Relaxed structures from a DFT study of the aqueous cleavage of the Si-O bond of SiF2-O in the ring SiF2O(SiH2O)4 (a cluster model of SiO2) by OH⁻; 3 further explicit waters

They can include metastable forms and fragments. Learned potentials proposed many of the starting structures.

The reactants' complex (2 F, 15 H, 9 O and 5 Si atoms, charge -1, singlet), relaxed in B3LYP-D4 in a continuum of water:
31
pbc="F F F"
F -2.609 1.849 -0.378
Si -2.202 0.305 -0.491
F -3.389 -0.212 -1.463
O -0.866 0.059 -1.334
Si 0.025 -0.557 -2.564
O 0.854 -1.851 -2
Si 1.147 -2.773 -0.681
O 1.448 -1.784 0.601
Si 1.096 -1.576 2.197
O -0.522 -1.619 2.42
Si -1.988 -0.904 2.38
O -2.445 -0.561 0.836
O 1.317 2.475 -0.41
O -0.465 3.438 -2.072
O -0.395 1.264 1.089
O 3.052 0.505 -0.469
H 0.975 0.471 -3.016
H -0.872 -1.007 -3.646
H 2.347 -3.581 -0.961
H -0.033 -3.608 -0.377
H 1.661 -2.708 2.958
H 1.675 -0.291 2.619
H -1.999 0.322 3.198
H -2.964 -1.893 2.874
H 2.389 1.27 -0.45
H -1.311 3.226 -1.653
H 0.232 3.075 -1.429
H -0.742 1.937 1.691
H 0.295 1.761 0.512
H 2.577 -0.239 -0.066
H 1.714 3.207 0.083

The products' complex (2 F, 15 H, 9 O and 5 Si atoms, charge -1, singlet), relaxed in B3LYP-D4 in a continuum of water:
31
pbc="F F F"
F -0.846 2.355 0.464
Si -0.467 1.448 1.881
F -0.061 0.563 3.296
O -1.731 0.39 1.574
Si -3.088 0.464 0.677
O -2.803 0.383 -0.939
Si -1.853 0.713 -2.221
O -0.442 -0.142 -2.108
Si -0.005 -1.731 -2.016
O -0.08 -2.243 -0.468
Si 0.704 -2.523 0.951
O 1.867 -1.397 1.22
O 1.048 1.072 1.268
O -0.749 2.831 2.784
O 3.625 -0.581 -0.804
O 1.838 1.495 -1.325
H -3.906 -0.719 1.016
H -3.832 1.714 0.949
H -1.493 2.138 -2.3
H -2.579 0.262 -3.426
H 1.376 -1.829 -2.524
H -0.96 -2.531 -2.808
H -0.324 -2.51 2.011
H 1.397 -3.825 0.873
H 1.243 1.365 0.345
H -0.616 2.692 3.733
H 2.531 0.801 -1.22
H 4.453 -0.286 -0.395
H 3.097 -0.958 -0.064
H 1.564 -0.439 1.321
H 1.092 1.029 -1.745

An intermediate (2 F, 15 H, 9 O and 5 Si atoms, charge -1, singlet), relaxed in B3LYP-D4 in a continuum of water:
31
pbc="F F F"
F 1.276 1.287 2.544
Si 1.347 0.968 0.855
F 1.451 0.658 -0.858
O 1.285 -0.68 1.166
Si 1.922 -1.99 0.417
O 1.036 -2.449 -0.885
Si 0.786 -2.155 -2.475
O -0.529 -1.203 -2.684
Si -1.125 0.294 -2.94
O -1.546 0.988 -1.508
Si -1.049 2.253 -0.566
O -0.108 1.75 0.66
O 2.807 1.773 0.811
O -1.185 -1.242 2.486
O -1.134 1.226 3.819
O -2.793 -1.068 0.229
H 1.869 -3.104 1.381
H 3.305 -1.699 -0.018
H 0.495 -3.448 -3.122
H 1.975 -1.501 -3.061
H -2.354 0.146 -3.741
H -0.118 1.139 -3.615
H -2.263 2.847 0.025
H -0.331 3.217 -1.429
H 3.199 1.804 -0.074
H -0.297 -1.121 2.092
H -1.309 -0.42 3.013
H -0.274 1.371 3.37
H -1.737 1.865 3.41
H -2.22 -1.115 1.031
H -2.38 -0.39 -0.332
